Relaxed structures: Fm-3m PtIn2(110) on F-43m AlSb(110)

1 cell of PtIn2(110) on 1 of AlSb(110), with [1-10] along [1-10]; the film is strained by −3.5% and −3.5% in the plane and +3.9% along its normal. The learned potential PET-MAD placed the film on the substrate, for up to three pairs of terminations. DFT then relaxed up to 6 Å on each side of the interface, with the rest of the substrate held and the rest of the film rigid, and the same atoms of each slab alone.

The interface (11 Al, 12 In, 6 Pt and 11 Sb atoms), relaxed in r2SCAN+rVV10:
40
Lattice="4.3594 0 0 0 6.1652 0 0 0 50.4" pbc="T T F"
Sb 2.175 1.735 7.101
Al 4.353 0.486 7.911
Al 2.182 3.056 9.429
Sb 0.002 4.606 9.567
Al 4.359 0.02 11.727
Sb 2.181 1.57 11.682
Al 2.18 3.083 13.884
Sb 0 4.624 13.884
Al 0 0 16.064
Sb 2.18 1.541 16.064
Al 2.18 3.083 18.243
Sb 0 4.624 18.243
Al 0 0 20.423
Sb 2.18 1.541 20.423
Al 2.18 3.083 22.603
Sb 0 4.624 22.603
Al 0.004 0.008 24.793
Sb 2.184 1.541 24.76
Al 2.187 3.171 26.86
Sb 0.007 4.672 27.002
Sb 2.191 1.532 28.94
Al 0.012 6.079 29.312
In 2.196 3.241 31.343
Pt 0.016 4.88 31.469
In 2.196 0.214 31.665
Pt 2.198 1.795 33.828
In 0.018 3.389 33.781
In 0.018 0.188 33.911
In 2.199 0.309 36.189
In 2.199 3.249 36.166
Pt 0.019 4.851 36.195
In 0.02 0.178 38.532
Pt 2.199 1.771 38.532
In 0.019 3.365 38.53
In 2.198 0.267 40.857
In 2.199 3.268 40.862
Pt 0.019 4.849 40.871
Pt 2.196 1.765 43.104
In 0.016 0.17 43.319
In 0.017 3.358 43.322

The strained slab of Fm-3m PtIn2(110) alone (12 In and 6 Pt atoms), relaxed in r2SCAN+rVV10:
18
Lattice="4.3594 0 0 0 6.1652 0 0 0 25.6" pbc="T T F"
In 2.201 0.336 6.828
In 2.201 3.305 6.826
Pt 0.021 4.903 7.039
In 0.021 0.234 9.293
Pt 2.201 1.823 9.251
In 0.022 3.411 9.295
In 2.202 0.349 11.619
In 2.201 3.299 11.617
Pt 0.022 4.907 11.608
In 0.022 0.232 13.966
Pt 2.202 1.825 13.965
In 0.021 3.419 13.964
In 2.201 0.322 16.29
In 2.202 3.322 16.296
Pt 0.021 4.903 16.304
Pt 2.199 1.82 18.537
In 0.019 0.225 18.753
In 0.019 3.413 18.756
